Relaxed crystal structures

Zn2OS (I-42d), relaxed in r2SCANh:
{"group": "I-42d", "cell": {"a": 4.958, "c": 9.879}, "sites": [["Zn", "8d", 0.1935, 0.25, 0.125], ["O", "4a", 0, 0, 0], ["S", "4b", 0, 0, 0.5]]}

Zn31GeO16S16 (C2), relaxed in r2SCANh:
{"group": "C2", "cell": {"a": 22.093, "b": 9.885, "c": 9.975, "beta": 116.11}, "sites": [["Zn", "2a", 0, 0, 0], ["Zn", "2a", 0, 0.4948, 0], ["Zn", "2b", 0, 0.5007, 0.5], ["Zn", "4c", 0.0011, 0.306, 0.7511], ["Zn", "4c", 0.0033, 0.8035, 0.7573], ["Zn", "4c", 0.1237, 0.0266, 0.3472], ["Zn", "4c", 0.1236, 0.528, 0.3461], ["Zn", "4c", 0.1244, 0.7764, 0.1554], ["Zn", "4c", 0.1251, 0.2757, 0.6559], ["Zn", "4c", 0.1259, 0.2775, 0.1559], ["Zn", "4c", 0.1258, 0.526, 0.8485], ["Zn", "4c", 0.1268, 0.7772, 0.6571], ["Zn", "4c", 0.1311, 0.0299, 0.8655], ["Zn", "4c", 0.2485, 0.5549, 0.7428], ["Zn", "4c", 0.2487, 0.7493, 0.9984], ["Zn", "4c", 0.25, 0.2493, 0.501], ["Zn", "4c", 0.2498, 0.5561, 0.2508], ["Ge", "2b", 0, 0.9713, 0.5], ["O", "4c", 0.0614, 0.9032, 0.1871], ["O", "4c", 0.0623, 0.4016, 0.1887], ["O", "4c", 0.0628, 0.4039, 0.6875], ["O", "4c", 0.0737, 0.899, 0.7205], ["O", "4c", 0.1872, 0.1522, 0.315], ["O", "4c", 0.1873, 0.6524, 0.314], ["O", "4c", 0.1882, 0.6507, 0.8128], ["O", "4c", 0.1886, 0.154, 0.8146], ["S", "4c", 0.06, 0.1521, 0.439], ["S", "4c", 0.0619, 0.6565, 0.4367], ["S", "4c", 0.0631, 0.1553, 0.9403], ["S", "4c", 0.0635, 0.6491, 0.9419], ["S", "4c", 0.1851, 0.4013, 0.5583], ["S", "4c", 0.1875, 0.9037, 0.5618], ["S", "4c", 0.1886, 0.4025, 0.0644], ["S", "4c", 0.1904, 0.901, 0.0748]]}

PbZn31O16S16 (C2), relaxed in r2SCANh:
{"group": "C2", "cell": {"a": 22.087, "b": 9.964, "c": 9.995, "beta": 116.02}, "sites": [["Pb", "2a", 0, 0, 0], ["Zn", "2a", 0, 0.5262, 0], ["Zn", "2b", 0, 0.0278, 0.5], ["Zn", "2b", 0, 0.5205, 0.5], ["Zn", "4c", 0.0024, 0.3364, 0.255], ["Zn", "4c", 0.0045, 0.8232, 0.2661], ["Zn", "4c", 0.1239, 0.0538, 0.8445], ["Zn", "4c", 0.1238, 0.5539, 0.8456], ["Zn", "4c", 0.1252, 0.8023, 0.6577], ["Zn", "4c", 0.1256, 0.3041, 0.6557], ["Zn", "4c", 0.1272, 0.3063, 0.1575], ["Zn", "4c", 0.1272, 0.5509, 0.3517], ["Zn", "4c", 0.1286, 0.7968, 0.1604], ["Zn", "4c", 0.132, 0.0522, 0.367], ["Zn", "4c", 0.2493, 0.0814, 0.2468], ["Zn", "4c", 0.2492, 0.7743, 0.5003], ["Zn", "4c", 0.2497, 0.5814, 0.2442], ["Zn", "4c", 0.2499, 0.7768, 0.0001], ["O", "4c", 0.061, 0.929, 0.6862], ["O", "4c", 0.0625, 0.4295, 0.6871], ["O", "4c", 0.0638, 0.4318, 0.189], ["O", "4c", 0.078, 0.9103, 0.2352], ["O", "4c", 0.1875, 0.1803, 0.8141], ["O", "4c", 0.1879, 0.1791, 0.3134], ["O", "4c", 0.1881, 0.6785, 0.8155], ["O", "4c", 0.1898, 0.6739, 0.3162], ["S", "4c", 0.0615, 0.6824, 0.9353], ["S", "4c", 0.0637, 0.1811, 0.4397], ["S", "4c", 0.0653, 0.1947, 0.9335], ["S", "4c", 0.0652, 0.6715, 0.4475], ["S", "4c", 0.1855, 0.9299, 0.0602], ["S", "4c", 0.187, 0.4317, 0.0588], ["S", "4c", 0.1898, 0.4276, 0.5667], ["S", "4c", 0.191, 0.9255, 0.5771]]}

Zn32PoO16S15 (I-4), relaxed in r2SCANh:
{"group": "I-4", "cell": {"a": 9.971, "c": 19.846}, "sites": [["Zn", "8g", 0.0929, 0.3734, 0.3117], ["Zn", "8g", 0.0971, 0.8751, 0.813], ["Zn", "8g", 0.0978, 0.8754, 0.3114], ["Zn", "8g", 0.0995, 0.3783, 0.8109], ["Zn", "8g", 0.1202, 0.1501, 0.4366], ["Zn", "8g", 0.1249, 0.6531, 0.4377], ["Zn", "8g", 0.1247, 0.6538, 0.9377], ["Zn", "8g", 0.1393, 0.1708, 0.9299], ["Po", "2a", 0, 0, 0], ["O", "2c", 0, 0.5, 0.25], ["O", "2d", 0, 0.5, 0.75], ["O", "4e", 0, 0, 0.2493], ["O", "8g", 0.0001, 0.2559, 0.8719], ["O", "8g", 0.0019, 0.7512, 0.3745], ["O", "8g", 0.2441, 0.2446, 0.4997], ["S", "2b", 0, 0, 0.5], ["S", "4f", 0, 0.5, 0.5002], ["S", "8g", 0.0006, 0.2492, 0.6251], ["S", "8g", 0.0008, 0.7449, 0.1271], ["S", "8g", 0.2487, 0.2498, 0.25]]}

CaZn31O16S16 (C2), relaxed in r2SCANh:
{"group": "C2", "cell": {"a": 22.079, "b": 9.922, "c": 9.999, "beta": 116.21}, "sites": [["Ca", "2a", 0, 0, 0], ["Zn", "2a", 0, 0.5405, 0], ["Zn", "2b", 0, 0.0425, 0.5], ["Zn", "2b", 0, 0.5326, 0.5], ["Zn", "4c", 0.0009, 0.3472, 0.2512], ["Zn", "4c", 0.0045, 0.8369, 0.2695], ["Zn", "4c", 0.1234, 0.068, 0.8452], ["Zn", "4c", 0.124, 0.5688, 0.847], ["Zn", "4c", 0.1248, 0.3161, 0.1514], ["Zn", "4c", 0.1255, 0.3176, 0.6562], ["Zn", "4c", 0.1256, 0.8161, 0.657], ["Zn", "4c", 0.1269, 0.562, 0.3505], ["Zn", "4c", 0.1289, 0.065, 0.3594], ["Zn", "4c", 0.1297, 0.8105, 0.1633], ["Zn", "4c", 0.2492, 0.0949, 0.2469], ["Zn", "4c", 0.2495, 0.29, 0.9993], ["Zn", "4c", 0.2495, 0.0935, 0.7533], ["Zn", "4c", 0.2495, 0.2863, 0.4976], ["O", "4c", 0.0613, 0.9419, 0.685], ["O", "4c", 0.0627, 0.4435, 0.6887], ["O", "4c", 0.0631, 0.4445, 0.1873], ["O", "4c", 0.0726, 0.9265, 0.2202], ["O", "4c", 0.1869, 0.1916, 0.3113], ["O", "4c", 0.1874, 0.1926, 0.8137], ["O", "4c", 0.1882, 0.6923, 0.8154], ["O", "4c", 0.1899, 0.6866, 0.3173], ["S", "4c", 0.0611, 0.6995, 0.9363], ["S", "4c", 0.0627, 0.1995, 0.9331], ["S", "4c", 0.0637, 0.1949, 0.4398], ["S", "4c", 0.0655, 0.684, 0.4472], ["S", "4c", 0.1859, 0.9424, 0.0608], ["S", "4c", 0.1866, 0.4448, 0.06], ["S", "4c", 0.1896, 0.4405, 0.5668], ["S", "4c", 0.1897, 0.9391, 0.5711]]}

Zn31SnO16S16 (C2), relaxed in r2SCANh:
{"group": "C2", "cell": {"a": 22.098, "b": 9.941, "c": 9.982, "beta": 116.04}, "sites": [["Zn", "2a", 0, 0, 0], ["Zn", "2a", 0, 0.4947, 0], ["Zn", "2b", 0, 0.4992, 0.5], ["Zn", "4c", 0.002, 0.3083, 0.754], ["Zn", "4c", 0.0036, 0.7993, 0.7608], ["Zn", "4c", 0.1238, 0.0267, 0.3456], ["Zn", "4c", 0.1239, 0.5264, 0.3455], ["Zn", "4c", 0.1248, 0.7756, 0.1568], ["Zn", "4c", 0.1258, 0.2771, 0.1557], ["Zn", "4c", 0.1266, 0.2782, 0.6577], ["Zn", "4c", 0.1266, 0.5252, 0.8504], ["Zn", "4c", 0.1276, 0.7729, 0.6582], ["Zn", "4c", 0.1322, 0.0279, 0.8679], ["Zn", "4c", 0.249, 0.5547, 0.743], ["Zn", "4c", 0.2488, 0.7486, 0.999], ["Zn", "4c", 0.2496, 0.055, 0.7479], ["Zn", "4c", 0.2498, 0.7493, 0.4993], ["Sn", "2b", 0, 0.9704, 0.5], ["O", "4c", 0.0612, 0.9025, 0.1868], ["O", "4c", 0.0623, 0.4019, 0.1872], ["O", "4c", 0.0635, 0.4043, 0.6888], ["O", "4c", 0.0767, 0.8912, 0.7298], ["O", "4c", 0.1873, 0.1529, 0.3146], ["O", "4c", 0.1884, 0.1532, 0.8144], ["O", "4c", 0.1877, 0.6515, 0.3146], ["O", "4c", 0.189, 0.6488, 0.8144], ["S", "4c", 0.062, 0.654, 0.4358], ["S", "4c", 0.0634, 0.1545, 0.9402], ["S", "4c", 0.0629, 0.1617, 0.4361], ["S", "4c", 0.0644, 0.6471, 0.9445], ["S", "4c", 0.1863, 0.4027, 0.5586], ["S", "4c", 0.1864, 0.9032, 0.5607], ["S", "4c", 0.1892, 0.4015, 0.0656], ["S", "4c", 0.1909, 0.8997, 0.0769]]}

Zn32O16SeS15 (I-4), relaxed in r2SCANh:
{"group": "I-4", "cell": {"a": 9.934, "c": 19.785}, "sites": [["Zn", "8g", 0.0956, 0.1254, 0.5623], ["Zn", "8g", 0.0975, 0.124, 0.062], ["Zn", "8g", 0.0968, 0.625, 0.0627], ["Zn", "8g", 0.097, 0.6249, 0.5621], ["Zn", "8g", 0.1235, 0.3478, 0.6872], ["Zn", "8g", 0.125, 0.8465, 0.1876], ["Zn", "8g", 0.1249, 0.8467, 0.6876], ["Zn", "8g", 0.1296, 0.3413, 0.1851], ["O", "2a", 0, 0, 0], ["O", "2b", 0, 0, 0.5], ["O", "4f", 0, 0.5, 0.0003], ["O", "8g", 0, 0.2482, 0.1241], ["O", "8g", 0.0005, 0.7497, 0.6248], ["O", "8g", 0.2482, 0.2517, 0.7499], ["Se", "2c", 0, 0.5, 0.25], ["S", "2d", 0, 0.5, 0.75], ["S", "4e", 0, 0, 0.2499], ["S", "8g", 0.0003, 0.2503, 0.8751], ["S", "8g", 0.0002, 0.7515, 0.3756], ["S", "8g", 0.2496, 0.2501, 0.5]]}

Zn32O16TeS15 (I-4), relaxed in r2SCANh:
{"group": "I-4", "cell": {"a": 9.96, "c": 19.832}, "sites": [["Zn", "8g", 0.0936, 0.1263, 0.5618], ["Zn", "8g", 0.097, 0.625, 0.0629], ["Zn", "8g", 0.0975, 0.6247, 0.5616], ["Zn", "8g", 0.0988, 0.1224, 0.0612], ["Zn", "8g", 0.1212, 0.3492, 0.6867], ["Zn", "8g", 0.1249, 0.8464, 0.1876], ["Zn", "8g", 0.1249, 0.8468, 0.6877], ["Zn", "8g", 0.1363, 0.333, 0.1815], ["O", "2a", 0, 0, 0], ["O", "2b", 0, 0, 0.5], ["O", "4f", 0, 0.5, 0.0006], ["O", "8g", 0.0001, 0.2453, 0.1226], ["O", "8g", 0.0016, 0.7491, 0.6246], ["O", "8g", 0.2453, 0.2543, 0.7498], ["Te", "2c", 0, 0.5, 0.25], ["S", "2d", 0, 0.5, 0.75], ["S", "4e", 0, 0, 0.2498], ["S", "8g", 0.0005, 0.2507, 0.8751], ["S", "8g", 0.0006, 0.7542, 0.3767], ["S", "8g", 0.249, 0.2502, 0.5001]]}

MgZn31O16S16 (C2), relaxed in r2SCANh:
{"group": "C2", "cell": {"a": 22.095, "b": 9.924, "c": 9.93, "beta": 116.61}, "sites": [["Mg", "2a", 0, 0, 0], ["Zn", "2a", 0, 0.5126, 0], ["Zn", "2b", 0, 0.0133, 0.5], ["Zn", "2b", 0, 0.5116, 0.5], ["Zn", "4c", 0.0001, 0.3194, 0.2503], ["Zn", "4c", 0.0009, 0.8166, 0.2546], ["Zn", "4c", 0.1252, 0.0398, 0.3477], ["Zn", "4c", 0.1247, 0.0413, 0.8464], ["Zn", "4c", 0.1248, 0.2904, 0.1522], ["Zn", "4c", 0.125, 0.2908, 0.6537], ["Zn", "4c", 0.1254, 0.5393, 0.3475], ["Zn", "4c", 0.125, 0.5409, 0.847], ["Zn", "4c", 0.1253, 0.7907, 0.6542], ["Zn", "4c", 0.1259, 0.7891, 0.1555], ["Zn", "4c", 0.2497, 0.0687, 0.2492], ["Zn", "4c", 0.2497, 0.0686, 0.75], ["Zn", "4c", 0.2497, 0.2618, 0.4991], ["Zn", "4c", 0.2499, 0.2627, 0.9997], ["O", "4c", 0.0623, 0.9155, 0.6869], ["O", "4c", 0.0626, 0.4161, 0.1875], ["O", "4c", 0.0626, 0.4162, 0.6876], ["O", "4c", 0.0632, 0.9133, 0.1903], ["O", "4c", 0.1872, 0.1653, 0.3119], ["O", "4c", 0.1875, 0.1658, 0.8125], ["O", "4c", 0.1879, 0.6647, 0.3136], ["O", "4c", 0.1877, 0.6657, 0.8131], ["S", "4c", 0.0623, 0.6668, 0.9372], ["S", "4c", 0.0627, 0.1661, 0.4379], ["S", "4c", 0.0625, 0.1675, 0.936], ["S", "4c", 0.0633, 0.6641, 0.4395], ["S", "4c", 0.1871, 0.9155, 0.062], ["S", "4c", 0.1879, 0.4153, 0.5634], ["S", "4c", 0.1876, 0.4164, 0.0626], ["S", "4c", 0.1877, 0.9152, 0.5631]]}
